Relaxed point defects in CdMgCu3In3Si4S16 (P-4)

Each is one defect in a periodic cell, named by the atoms that it adds and removes. Nearby atoms may have rearranged, and its site needn't be the most stable one. Unless it was free, the lattice is the bulk crystal's, which may come from another functional.

Cu in place of one In atom (Cd4Cu13In11Mg4S64Si16, charge -1, atomic moments summing to 0.8 μB), relaxed in r2SCAN:
112
Lattice="11.3301 0 0 0 11.3301 0 0 0 19.4958" pbc="T T T"
Mg 2.832 2.83 -0.001
Mg 8.498 2.83 0.001
Mg 2.833 8.495 0
Mg 8.498 8.495 0
S 1.325 1.572 1.454
S 6.988 1.577 1.456
S 4.339 4.088 1.455
S 10.007 4.084 1.457
S 1.327 7.239 1.457
S 6.986 7.247 1.462
S 10.01 9.744 1.462
S 4.339 9.752 1.457
Si 0.002 2.828 2.554
Si 5.663 2.832 2.554
Si 0.004 8.49 2.562
Si 5.662 8.501 2.562
S 4.303 1.605 3.645
S 9.978 1.596 3.647
S 1.364 4.055 3.645
S 7.017 4.063 3.648
S 4.308 7.284 3.672
S 9.983 7.256 3.656
S 1.358 9.707 3.672
S 7.013 9.735 3.657
Cu 8.498 2.829 4.935
Cu 8.498 8.495 4.932
In 0.02 0.007 5.009
In 5.642 0.002 5.009
Cu 2.833 2.83 4.962
In 0.024 5.659 5.007
In 5.645 5.653 5.008
Cu 2.833 8.495 4.996
S 1.609 1.396 6.294
S 7.275 1.386 6.274
S 4.057 4.265 6.294
S 9.721 4.274 6.272
S 1.645 6.998 6.311
S 7.301 7.03 6.263
S 4.02 9.993 6.311
S 9.696 9.958 6.262
Si 8.488 0.004 7.359
Si 2.831 0.057 7.445
Si 2.835 5.605 7.445
Si 8.509 5.655 7.36
S 9.863 1.206 8.449
S 7.131 4.455 8.447
S 4.234 6.891 8.434
S 9.884 6.882 8.435
S 1.433 10.101 8.436
S 7.114 10.11 8.437
S 4.095 1.279 8.593
S 1.572 4.383 8.594
Cu 5.628 0.033 9.695
Cu 2.833 2.83 9.742
Cu 0.038 5.629 9.694
In 2.833 8.495 9.727
In 8.499 8.496 9.745
Cu 0.029 0.036 9.786
In 8.497 2.833 9.766
Cu 5.636 5.625 9.784
S 1.273 1.571 10.899
S 4.393 4.091 10.899
S 1.208 7.126 11.043
S 4.459 9.865 11.042
S 6.898 1.426 11.06
S 10.099 4.234 11.06
S 6.887 7.109 11.057
S 10.11 9.882 11.058
Si 0.054 2.833 12.046
Si 5.614 2.829 12.045
Si 0.007 8.505 12.126
Si 5.661 8.487 12.126
S 4.27 1.611 13.199
S 9.993 1.644 13.186
S 7.004 4.017 13.186
S 1.398 4.051 13.199
S 4.28 7.277 13.219
S 9.964 7.299 13.23
S 1.388 9.715 13.219
S 7.035 9.692 13.231
In 0.004 0.019 14.481
In 5.656 0.019 14.48
Cu 2.833 2.83 14.526
Cu 8.498 2.83 14.496
In 0.01 5.642 14.481
In 5.662 5.642 14.481
Cu 2.834 8.495 14.551
Cu 8.499 8.495 14.556
S 1.606 1.36 15.847
S 7.282 1.356 15.824
S 4.06 4.301 15.847
S 9.713 4.306 15.823
S 1.598 7.015 15.845
S 7.257 7.012 15.838
S 4.068 9.976 15.845
S 9.739 9.979 15.838
Si 2.833 -0.001 16.935
Si 8.504 0.002 16.928
Si 2.832 5.662 16.935
Si 8.492 5.66 16.928
S 4.087 1.324 18.036
S 9.751 1.326 18.036
S 1.579 4.337 18.037
S 7.244 4.335 18.036
S 4.084 6.989 18.036
S 9.744 6.986 18.031
S 1.582 10.002 18.035
S 7.252 10.006 18.031
Cd 5.667 5.665 19.493
Cd 11.328 5.665 19.49
Cd 5.668 11.327 19.489
Cd 11.328 11.325 19.491

Mg in place of one S atom (Cd4Cu12In12Mg5S63Si16, charge +2), relaxed in r2SCAN:
112
Lattice="11.3301 0 0 0 11.3301 0 0 0 19.4958" pbc="T T T"
Mg 2.826 2.841 0.017
Mg 2.83 8.516 0.01
Cd 5.663 0.06 0.052
Mg 8.427 2.821 0.064
S 1.314 7.233 1.447
S 6.97 7.155 1.423
S 9.965 9.737 1.435
S 1.317 1.58 1.487
S 9.962 4.123 1.454
S 4.355 9.763 1.499
S 4.278 4.103 1.578
S 6.897 1.653 1.675
Si 11.294 2.86 2.504
Si 5.66 8.408 2.502
Si 11.304 8.488 2.502
Si 5.668 3.015 2.729
S 9.93 1.648 3.617
S 1.337 4.112 3.593
S 4.242 7.283 3.634
S 9.967 7.258 3.642
S 7.075 9.633 3.556
S 1.317 9.771 3.572
S 6.894 4.29 3.929
S 4.51 1.969 4.299
Cu 2.391 2.486 4.668
In 5.652 11.106 4.836
Cu 8.504 2.965 4.883
Cu 8.477 8.441 4.938
Cu 2.763 8.551 4.855
In 11.222 11.283 4.902
In 0.002 5.694 4.99
In 5.207 5.748 5.345
S 7.425 1.181 6.044
S 1.656 7.1 6.237
S 4.002 9.94 6.231
S 1.466 1.343 6.305
S 9.731 4.271 6.295
S 7.225 7.033 6.268
S 9.736 9.853 6.293
Mg 5.676 2.796 6.619
Si 3.057 5.815 7.215
Si 2.821 0.022 7.289
Si 8.445 5.651 7.284
Si 8.552 11.234 7.391
S 1.693 4.476 8.219
S 4.267 1.345 8.3
S 7.019 4.324 8.33
S 9.865 1.207 8.42
S 7.112 10.097 8.437
S 9.801 6.769 8.471
S 4.297 7.01 8.456
S 1.538 10.188 8.498
Cu 0.155 5.615 9.606
Cu 5.675 0.043 9.705
Cu 5.661 5.651 9.706
Cu 11.318 0.024 9.755
In 8.524 2.792 9.809
In 2.829 2.908 9.793
In 2.854 8.532 9.834
In 8.498 8.467 9.775
S 10.208 4.206 10.94
S 1.256 1.463 11.035
S 1.22 7.11 11.023
S 10.122 9.863 11.03
S 6.862 1.464 11.056
S 4.466 4.24 11.069
S 6.871 7.11 11.056
S 4.484 9.932 11.065
Si 0.025 2.838 12.135
Si 11.326 8.482 12.138
Si 5.669 2.851 12.177
Si 5.681 8.519 12.154
S 4.289 1.636 13.24
S 9.965 1.626 13.194
S 1.378 4.064 13.221
S 7.059 4.064 13.226
S 4.283 7.317 13.222
S 9.946 7.275 13.219
S 1.368 9.708 13.215
S 7.069 9.712 13.237
In 5.673 0 14.542
Cu 8.515 2.835 14.546
In 5.656 5.685 14.534
In 11.323 11.327 14.544
Cu 2.82 2.845 14.562
In 11.317 5.668 14.554
Cu 2.825 8.516 14.561
Cu 8.511 8.494 14.574
S 7.276 1.376 15.847
S 1.599 1.37 15.863
S 4.051 4.32 15.851
S 9.723 4.291 15.871
S 1.595 7.039 15.861
S 7.262 7.025 15.868
S 4.06 9.982 15.866
S 9.718 9.982 15.887
Si 2.836 0.016 16.963
Si 8.485 0.023 16.971
Si 8.476 5.644 16.957
Si 2.822 5.676 16.954
S 1.578 4.337 18.047
S 7.214 4.302 18.039
S 9.729 6.991 18.024
S 4.094 1.351 18.06
S 9.713 1.351 18.095
S 4.078 6.996 18.053
S 1.58 10.02 18.053
S 7.208 10.051 18.075
Cd 5.604 5.599 19.469
Cd 11.312 5.676 19.456
Mg 8.449 8.476 19.468
Cd 11.314 11.327 19.489

Mg in place of one S atom (Cd4Cu12In12Mg5S63Si16, charge -2), relaxed in r2SCAN:
112
Lattice="11.3301 0 0 0 11.3301 0 0 0 19.4958" pbc="T T T"
Mg 8.526 2.735 0.073
Cd 0.01 5.573 0.156
Mg 8.52 8.538 0.177
S 10.287 9.937 1.184
S 4.083 3.943 1.273
S 6.851 7.084 1.266
S 4.231 9.71 1.285
S 6.825 1.581 1.426
S 10.175 3.806 1.481
S 1.374 7.289 1.457
Mg 2.022 0.726 2.374
Si 5.637 8.446 2.367
Si 0.045 8.652 2.418
Si 5.4 2.775 2.468
Si 0.087 2.57 2.826
S 7.088 9.7 3.137
S 4.038 1.554 3.568
S 4.259 7.333 3.581
S 10.005 7.48 3.555
S 6.766 3.93 3.67
S 1.339 9.909 3.668
S 1.304 4.114 3.758
S 9.768 1.696 3.941
Cu 8.335 8.625 4.712
In 5.6 5.733 4.93
In 11.29 5.801 4.901
Cu 2.835 8.594 4.923
In 6.071 0.143 5.047
Cu 2.786 2.882 5.007
In 11.174 0.093 5.158
Cu 8.261 2.873 5.182
S 7.218 7.213 6.133
S 9.6 4.509 6.202
S 1.609 7.116 6.245
S 9.455 10.034 6.216
S 1.62 1.36 6.334
S 4.033 4.34 6.295
S 4.054 9.958 6.265
S 7.386 1.828 7.046
Si 2.789 5.715 7.341
Si 8.452 5.91 7.305
Si 2.85 11.251 7.35
Si 8.538 0.118 7.542
S 1.424 4.499 8.441
S 4.169 6.928 8.435
S 9.894 7.066 8.388
S 4.169 1.181 8.48
S 7.119 4.801 8.492
S 1.45 10.061 8.468
S 7.129 10.173 8.547
S 10.114 1.071 8.587
In 8.424 2.805 9.349
In 2.814 2.845 9.713
Cu 11.228 5.707 9.709
Cu 5.631 0.03 9.827
Cu 5.56 5.784 9.819
In 2.822 8.501 9.789
In 8.494 8.552 9.801
Cu 0.142 11.212 9.915
S 10.057 4.131 10.918
S 6.926 1.531 11
S 1.286 1.455 11.129
S 4.436 4.222 11.058
S 1.187 7.089 11.062
S 6.892 7.143 11.103
S 4.433 9.871 11.127
S 10.118 9.865 11.168
Si 11.283 2.832 12.066
Si 5.714 2.864 12.102
Si 11.322 8.446 12.182
Si 5.679 8.505 12.183
S 4.357 1.639 13.21
S 9.936 1.621 13.207
S 1.324 4.049 13.179
S 7.077 4.059 13.241
S 4.321 7.236 13.233
S 9.925 7.238 13.251
S 1.378 9.651 13.255
S 7.083 9.695 13.255
In 5.744 0.039 14.515
Cu 2.818 2.83 14.459
In 11.295 5.614 14.527
Cu 2.838 8.418 14.525
In 11.313 11.32 14.484
Cu 8.52 2.832 14.567
In 5.7 5.643 14.562
Cu 8.5 8.459 14.608
S 1.665 1.306 15.745
S 4.149 9.894 15.716
S 4.03 4.27 15.8
S 1.573 6.984 15.82
S 7.355 1.327 15.888
S 9.737 4.279 15.905
S 7.29 6.985 15.93
S 9.768 9.936 15.855
Si 2.895 11.221 16.79
Si 2.796 5.616 16.902
Si 8.515 5.621 17.04
Si 8.578 11.288 17.001
S 4.2 1.246 17.793
S 1.562 9.934 17.786
S 4.082 6.931 17.946
S 7.271 4.221 18.046
S 1.533 4.321 18.01
S 9.817 1.254 18.114
S 7.306 9.945 18.055
S 9.735 6.918 18.195
Mg 2.705 2.534 19.222
Mg 2.755 8.459 19.301
Cd 0.643 0.469 19.42
Cd 5.541 5.463 19.391
Cd 5.654 11.276 19.407

Mg in place of one S atom (Cd4Cu12In12Mg5S63Si16, charge +1, atomic moments summing to 0.6 μB), relaxed in r2SCAN:
112
Lattice="11.3301 0 0 0 11.3301 0 0 0 19.4958" pbc="T T T"
Mg 2.842 2.82 0
Mg 8.439 2.795 0.049
Mg 2.832 8.497 0.028
Cd 0.002 11.327 0.006
Cd 5.632 11.304 0.05
S 10.012 4.08 1.406
S 6.957 7.188 1.418
S 9.983 9.743 1.444
S 1.36 1.557 1.49
S 4.322 4.051 1.519
S 1.314 7.22 1.452
S 4.324 9.73 1.542
S 6.937 1.544 1.575
Si 0.002 2.846 2.5
Si 11.307 8.477 2.515
Si 5.783 2.982 2.62
Si 5.643 8.389 2.56
S 9.97 1.642 3.616
S 1.352 4.119 3.581
S 7.124 4.293 3.556
S 9.955 7.251 3.626
S 7.066 9.641 3.579
S 1.334 9.721 3.608
S 4.306 7.22 3.723
S 4.591 1.988 4.205
Cu 2.481 2.508 4.624
Cu 8.473 2.97 4.821
Cu 2.765 8.459 4.901
Cu 8.505 8.456 4.947
In 5.671 11.146 4.862
In 11.268 11.295 4.903
In 11.32 5.69 4.99
In 5.406 5.505 5.275
S 7.386 1.287 6.078
S 3.996 9.959 6.227
S 1.516 1.383 6.265
S 9.696 4.281 6.275
S 1.579 7.079 6.29
S 7.257 7.054 6.266
S 9.722 9.924 6.285
Mg 5.58 2.95 6.653
Si 2.92 5.661 7.236
Si 2.829 0.048 7.287
Si 8.458 5.685 7.297
Si 8.546 11.318 7.377
S 4.244 1.384 8.32
S 9.876 1.258 8.432
S 7.063 4.37 8.398
S 1.492 4.466 8.384
S 4.218 6.926 8.41
S 7.115 10.159 8.423
S 9.818 6.807 8.486
S 1.53 10.224 8.492
Cu 5.652 0.071 9.698
Cu 0.047 5.644 9.725
Cu 5.632 5.685 9.702
In 8.482 8.499 9.738
Cu 11.306 0.04 9.761
In 8.516 2.827 9.825
In 2.771 2.928 9.816
In 2.855 8.503 9.753
S 1.212 7.146 11.042
S 6.856 7.142 11.036
S 4.457 9.927 11.034
S 10.102 9.882 11.032
S 1.228 1.461 11.081
S 6.861 1.467 11.065
S 4.459 4.238 11.069
S 10.141 4.219 11.064
Si 5.663 8.538 12.132
Si 11.319 8.512 12.139
Si 0.005 2.836 12.179
Si 5.659 2.852 12.169
S 4.285 1.635 13.244
S 9.95 1.621 13.242
S 7.045 4.063 13.234
S 4.275 7.325 13.209
S 9.942 7.298 13.225
S 1.359 9.726 13.23
S 7.051 9.724 13.23
S 1.374 4.058 13.252
In 5.665 0.003 14.543
In 5.651 5.7 14.516
In 11.313 5.683 14.548
In 11.32 -0.001 14.567
Cu 2.828 2.838 14.576
Cu 8.491 2.838 14.566
Cu 2.817 8.514 14.556
Cu 8.489 8.5 14.568
S 4.063 4.327 15.849
S 1.604 1.362 15.88
S 7.267 1.363 15.866
S 9.719 4.304 15.867
S 1.598 7.038 15.865
S 7.255 7.025 15.867
S 4.058 9.97 15.86
S 9.71 9.969 15.885
Si 8.48 0.002 16.978
Si 8.474 5.65 16.961
Si 2.831 5.675 16.953
Si 2.84 11.329 16.966
S 1.59 4.328 18.036
S 7.225 4.307 18.045
S 9.727 6.992 18.032
S 4.107 1.319 18.055
S 9.728 1.326 18.08
S 4.082 6.995 18.054
S 1.586 10.004 18.059
S 7.209 10.013 18.06
Cd 11.328 5.672 19.445
Cd 5.615 5.606 19.483
Mg 8.46 8.483 19.49

Mg in place of one Cu atom (Cd4Cu11In12Mg5S64Si16, charge +1), relaxed in r2SCAN:
112
Lattice="11.3301 0 0 0 11.3301 0 0 0 19.4958" pbc="T T T"
S 7.026 1.561 1.416
S 9.967 4.1 1.414
S 1.325 7.232 1.44
S 4.339 9.759 1.441
S 1.315 1.591 1.474
S 4.346 4.068 1.476
S 6.992 7.23 1.453
S 10.002 9.762 1.453
Si 5.719 2.818 2.497
Si 11.273 2.842 2.495
Si 0 8.491 2.514
Si 5.663 8.499 2.514
S 4.399 1.513 3.594
S 9.948 1.62 3.632
S 7.044 4.04 3.633
S 1.263 4.146 3.593
S 4.299 7.273 3.618
S 9.955 7.282 3.622
S 1.363 9.717 3.618
S 7.038 9.709 3.622
Mg 2.831 2.829 4.916
Cu 8.497 2.83 4.949
In 5.732 5.719 4.903
Cu 2.831 8.495 4.914
Cu 8.495 8.494 4.933
In 11.259 11.269 4.902
In 11.266 5.736 5.028
In 5.727 11.254 5.03
S 1.536 1.292 6.296
S 7.288 1.38 6.282
S 9.703 4.282 6.282
S 4.125 4.365 6.298
S 1.632 7.058 6.268
S 7.294 7.051 6.277
S 4.027 9.933 6.268
S 9.697 9.937 6.276
Si 8.5 -0.001 7.374
Si 2.836 5.706 7.389
Si 8.492 5.662 7.378
Si 2.823 11.283 7.391
S 4.187 1.219 8.42
S 1.472 4.442 8.42
S 9.874 6.88 8.445
S 7.123 10.111 8.449
S 9.868 1.216 8.455
S 7.121 4.445 8.454
S 4.209 6.908 8.47
S 1.451 10.081 8.472
Cu 5.656 0.007 9.741
Cu 0.007 5.654 9.741
In 2.831 2.831 9.791
In 8.495 2.832 9.783
Cu 5.669 5.669 9.76
In 2.831 8.495 9.829
In 8.498 8.493 9.778
Cu 11.322 11.323 9.761
S 1.213 1.448 11.067
S 6.873 1.45 11.062
S 4.448 4.214 11.067
S 10.119 4.211 11.063
S 1.208 7.1 11.081
S 6.881 7.121 11.075
S 4.454 9.89 11.081
S 10.11 9.872 11.076
Si 5.664 2.831 12.153
Si 11.329 2.832 12.154
Si 5.67 8.504 12.161
Si 11.321 8.486 12.16
S 4.285 1.621 13.236
S 9.948 1.621 13.233
S 1.378 4.041 13.237
S 7.045 4.043 13.232
S 4.284 7.291 13.233
S 9.941 7.276 13.238
S 1.377 9.699 13.232
S 7.052 9.716 13.236
In 5.667 0.001 14.532
In 5.662 5.665 14.525
In 11.328 5.662 14.533
In 0.002 11.328 14.526
Cu 2.832 2.831 14.561
Cu 8.496 2.832 14.562
Cu 2.831 8.496 14.564
Cu 8.496 8.496 14.56
S 1.602 1.36 15.857
S 7.272 1.357 15.863
S 4.062 4.302 15.856
S 9.72 4.306 15.862
S 1.6 7.025 15.862
S 7.257 7.034 15.853
S 4.064 9.967 15.861
S 9.736 9.959 15.852
Si 2.832 -0.001 16.943
Si 2.832 5.662 16.944
Si 8.485 5.672 16.938
Si 8.509 11.321 16.937
S 4.088 1.33 18.034
S 9.775 1.322 18.013
S 1.576 4.331 18.034
S 7.218 4.34 18.014
S 4.088 6.987 18.037
S 9.745 6.999 18.025
S 1.577 10.003 18.036
S 7.249 9.994 18.025
Mg 8.496 2.831 19.424
Mg 2.832 2.83 19.48
Cd 5.66 5.663 19.481
Cd 11.326 5.673 19.455
Mg 2.832 8.495 19.478
Mg 8.497 8.496 19.486
Cd 0.003 11.326 19.477
Cd 5.668 11.318 19.457

Mg in place of one Si atom (Cd4Cu12In12Mg5S64Si15, charge -1, atomic moments summing to 0.8 μB), relaxed in r2SCAN:
112
Lattice="11.3301 0 0 0 11.3301 0 0 0 19.4958" pbc="T T T"
Mg 2.809 8.503 0.003
Mg 8.519 8.491 0.004
S 1.574 1.383 1.361
S 6.985 1.592 1.427
S 4.34 4.072 1.428
S 9.754 4.281 1.361
S 1.297 7.231 1.43
S 10.031 9.764 1.431
S 6.997 7.236 1.468
S 4.33 9.758 1.468
Mg 11.329 2.832 2.382
Si 5.663 2.832 2.529
Si 5.664 8.497 2.536
Si 11.329 8.497 2.536
S 4.295 7.273 3.642
S 7.032 9.722 3.642
S 4.321 1.621 3.68
S 7.006 4.044 3.68
S 9.987 7.284 3.676
S 1.34 9.709 3.677
S 9.838 1.526 3.766
S 1.489 4.139 3.765
In 0.076 5.675 4.944
Cu 8.504 8.507 4.95
In 11.252 11.32 4.944
Cu 8.476 2.783 4.992
Cu 2.853 2.885 4.992
In 5.656 5.676 4.962
Cu 2.822 8.487 4.951
In 5.673 11.319 4.962
S 1.629 1.354 6.24
S 9.7 4.312 6.241
S 1.626 7.08 6.345
S 7.273 7.05 6.277
S 4.054 9.945 6.276
S 9.702 9.912 6.344
S 7.219 1.353 6.366
S 4.109 4.311 6.366
Si 2.839 -0.001 7.346
Si 8.489 5.667 7.347
Si 2.847 5.692 7.387
Si 8.481 11.301 7.386
S 9.873 6.867 8.442
S 1.456 10.129 8.442
S 4.204 1.214 8.45
S 9.861 1.209 8.45
S 1.466 4.455 8.451
S 7.124 4.451 8.451
S 4.22 6.901 8.485
S 7.108 10.093 8.485
Cu 0 0.008 9.754
In 2.831 2.831 9.752
In 8.498 2.833 9.751
Cu 5.676 5.665 9.767
Cu 11.327 5.657 9.754
In 2.823 8.514 9.756
In 8.505 8.481 9.756
Cu 5.652 11.329 9.766
S 1.219 1.458 11.068
S 6.881 1.459 11.063
S 4.447 4.205 11.064
S 10.109 4.207 11.068
S 1.212 7.125 11.057
S 6.893 7.115 11.078
S 4.435 9.88 11.078
S 10.116 9.87 11.056
Si 5.665 2.832 12.149
Si 11.329 2.833 12.15
Si 0 8.498 12.147
Si 5.663 8.497 12.141
S 4.29 1.624 13.237
S 9.957 1.616 13.234
S 1.371 4.048 13.234
S 7.039 4.04 13.237
S 4.281 7.274 13.205
S 9.955 7.286 13.23
S 1.373 9.71 13.231
S 7.046 9.721 13.204
In 5.678 0.002 14.53
In -0.001 5.668 14.548
In 5.651 5.664 14.529
Cu 2.829 8.475 14.536
Cu 8.499 8.52 14.535
In -0.001 11.326 14.549
Cu 2.827 2.837 14.558
Cu 8.502 2.828 14.558
S 1.622 1.344 15.847
S 4.046 4.317 15.85
S 9.705 4.323 15.846
S 7.247 7.058 15.804
S 4.081 9.938 15.804
S 7.281 1.349 15.851
S 1.607 7.026 15.853
S 9.72 9.968 15.854
Si 8.465 5.703 16.919
Si 2.862 11.292 16.918
Si 2.83 5.673 16.971
Si 8.497 11.322 16.972
S 4.164 1.306 17.917
S 7.162 4.358 17.917
S 9.739 7.045 17.948
S 1.589 9.95 17.948
S 4.095 7.004 18.045
S 7.233 9.991 18.045
S 9.738 1.309 18.057
S 1.59 4.355 18.057
Mg 2.855 2.74 19.433
Mg 8.473 2.924 19.434
Cd 0.101 0.03 19.476
Cd 5.646 0.006 19.494
Cd 11.227 5.633 19.476
Cd 5.681 5.657 19.494

Cd in place of one S atom (Cd5Cu12In12Mg4S63Si16, charge +2), relaxed in r2SCAN:
112
Lattice="11.3301 0 0 0 11.3301 0 0 0 19.4958" pbc="T T T"
Mg 2.832 8.5 0.003
S 9.99 4.097 1.419
S 6.988 7.207 1.45
S 1.332 1.556 1.456
S 6.964 1.572 1.493
S 4.323 4.102 1.487
S 1.334 7.212 1.457
S 10.006 9.743 1.466
S 4.333 9.751 1.5
Si 11.308 2.828 2.475
Si 5.702 2.901 2.536
Si 0.006 8.472 2.52
Si 5.672 8.462 2.527
S 9.951 1.619 3.602
S 1.347 4.084 3.57
S 7.072 4.125 3.635
S 9.973 7.257 3.644
S 1.359 9.705 3.638
S 7.063 9.685 3.611
S 4.3 7.257 3.661
S 4.433 1.741 3.866
Cu 2.498 2.476 4.627
Cu 8.503 2.855 4.891
Cu 2.843 8.51 4.923
Cu 8.503 8.472 4.947
In 11.252 11.279 4.883
In 11.294 5.636 4.951
In 5.662 5.673 4.994
In 5.747 11.232 4.971
S 7.305 1.382 6.23
S 1.706 6.948 6.199
S 1.501 1.376 6.27
S 9.709 4.265 6.28
S 7.281 7.052 6.284
S 9.7 9.939 6.275
S 4.025 9.985 6.263
Cd 4.361 3.465 6.518
Si 2.804 0.034 7.314
Si 8.496 5.662 7.345
Si 8.508 0.014 7.358
Si 2.83 5.676 7.444
S 4.185 1.389 8.342
S 9.875 1.239 8.43
S 7.103 4.431 8.418
S 4.241 6.883 8.436
S 9.869 6.884 8.421
S 7.111 10.144 8.42
S 1.471 4.427 8.476
S 1.488 10.171 8.464
Cu 5.665 0.083 9.69
Cu 5.684 5.666 9.747
In 8.495 8.521 9.749
Cu 11.303 0.022 9.751
In 8.492 2.822 9.774
Cu 11.301 5.677 9.752
In 2.843 8.523 9.782
In 2.798 2.857 9.956
S 10.133 4.195 11.036
S 1.222 7.132 11.042
S 6.884 7.148 11.045
S 4.471 9.928 11.006
S 10.113 9.882 11.045
S 1.196 1.418 11.114
S 6.864 1.475 11.056
S 4.47 4.252 11.098
Si 5.677 8.543 12.13
Si 11.326 8.508 12.147
Si 11.314 2.826 12.19
Si 5.682 2.855 12.186
S 4.291 1.639 13.237
S 9.925 1.618 13.245
S 1.368 4.052 13.233
S 7.062 4.074 13.239
S 4.286 7.334 13.198
S 9.946 7.289 13.213
S 1.371 9.724 13.222
S 7.055 9.746 13.212
In 5.666 0.008 14.547
In 5.657 5.706 14.519
In 11.323 5.685 14.545
Cu 2.83 8.518 14.55
Cu 8.493 8.51 14.545
In 11.324 0.002 14.554
Cu 2.829 2.845 14.565
Cu 8.49 2.845 14.578
S 4.063 4.329 15.837
S 1.606 7.045 15.85
S 7.265 7.046 15.849
S 1.604 1.369 15.863
S 7.264 1.369 15.872
S 9.727 4.314 15.865
S 4.063 9.974 15.858
S 9.716 9.97 15.862
Si 2.834 5.681 16.94
Si 8.484 5.674 16.944
Si 2.833 0.004 16.952
Si 8.492 0.002 16.96
S 4.093 1.332 18.04
S 9.752 1.327 18.046
S 1.584 4.341 18.023
S 7.224 4.336 18.021
S 4.088 7.01 18.032
S 9.743 7.006 18.025
S 1.581 9.997 18.035
S 7.233 10.006 18.05
Cd 11.329 5.676 19.444
Mg 2.83 2.836 19.48
Mg 8.469 2.823 19.474
Cd 5.645 5.659 19.459
Mg 8.489 8.493 19.491
Cd 5.645 11.316 19.489
Cd 11.325 11.309 19.471

Cd in place of one S atom (Cd5Cu12In12Mg4S63Si16, charge -2), loosely relaxed in r2SCAN:
112
Lattice="11.3301 0 0 0 11.3301 0 0 0 19.4958" pbc="T T T"
Cd 0.025 0.008 0.044
Cd 0.039 5.668 0.002
Cd 5.684 5.654 0.007
Mg 2.85 8.494 0.011
Mg 8.562 2.83 0.058
S 7.064 1.456 1.372
S 4.411 4.012 1.419
S 1.341 7.242 1.448
S 7.013 7.245 1.412
S 4.354 9.737 1.446
S 10 9.745 1.435
S 1.392 1.57 1.489
S 10.115 4.072 1.479
Si 5.815 2.783 2.463
Si 11.326 8.488 2.537
Si 0.087 2.83 2.609
Si 5.664 8.449 2.551
S 7.222 4.058 3.355
S 4.451 1.558 3.592
S 4.347 7.19 3.591
S 9.981 7.24 3.607
S 1.366 9.747 3.566
S 7.042 9.699 3.612
S 10.052 1.61 3.691
S 1.429 4.051 3.746
Cu 2.747 2.442 4.728
Cu 2.803 8.401 4.807
Cu 8.462 2.852 4.87
Cu 8.52 8.465 4.915
In 5.622 5.342 4.959
In 5.69 11.245 5.018
In 0.052 11.291 5.024
In 11.325 5.69 5.088
S 7.224 7.035 6.148
S 4.014 9.821 6.147
S 7.296 1.379 6.236
S 1.431 7.288 6.246
S 1.701 1.298 6.345
S 9.609 4.321 6.265
S 9.703 9.948 6.258
Cd 4.227 3.851 6.765
Si 8.394 5.745 7.318
Si 8.51 0.015 7.352
Si 2.6 5.803 7.36
Si 2.892 11.133 7.405
S 9.753 6.96 8.438
S 1.386 10.019 8.44
S 7.137 10.095 8.41
S 9.859 1.235 8.457
S 7.045 4.528 8.474
S 1.104 4.751 8.478
S 4.057 6.984 8.514
S 4.243 0.781 8.607
In 2.994 3.08 9.166
In 8.471 2.896 9.727
Cu 0.065 0.058 9.751
Cu 5.537 5.74 9.783
In 8.469 8.545 9.807
Cu 11.101 5.838 9.89
In 2.824 8.57 9.886
Cu 5.819 11.158 9.913
S 1.294 1.666 10.839
S 6.888 1.494 11.075
S 4.398 4.241 11.117
S 6.85 7.155 11.098
S 10.115 9.933 11.087
S 10.006 4.26 11.153
S 1.159 7.161 11.15
S 4.455 9.922 11.271
Si 0.05 2.867 12.028
Si 5.628 2.88 12.12
Si 5.672 8.5 12.245
Si 11.301 8.55 12.195
S 10.015 1.65 13.183
S 1.389 4.069 13.206
S 4.288 1.646 13.256
S 7.051 4.025 13.256
S 4.292 7.28 13.319
S 9.93 7.336 13.298
S 1.379 9.741 13.276
S 7.071 9.694 13.334
In 5.675 0.043 14.524
In 0.012 0.06 14.513
Cu 8.547 2.822 14.535
Cu 2.816 2.857 14.549
In 5.686 5.632 14.532
In 0.008 5.664 14.485
Cu 2.816 8.507 14.602
Cu 8.514 8.508 14.665
S 1.61 1.387 15.882
S 7.316 1.374 15.861
S 4.067 4.295 15.875
S 9.754 4.301 15.853
S 1.593 7.013 15.88
S 7.273 6.995 15.906
S 4.07 9.993 15.864
S 9.788 10.002 15.888
Si 2.841 0.014 16.952
Si 8.535 0.016 16.96
Si 8.531 5.644 16.966
Si 2.84 5.658 16.955
S 4.117 1.328 18.028
S 1.596 4.323 18.049
S 4.095 6.981 18.047
S 9.785 6.981 18.044
S 7.269 9.989 17.996
S 9.792 1.334 18.063
S 7.299 4.318 18.08
S 1.598 10.021 18.061
Mg 2.864 2.815 19.491
Mg 8.507 8.495 19.474
Cd 5.661 11.268 19.456
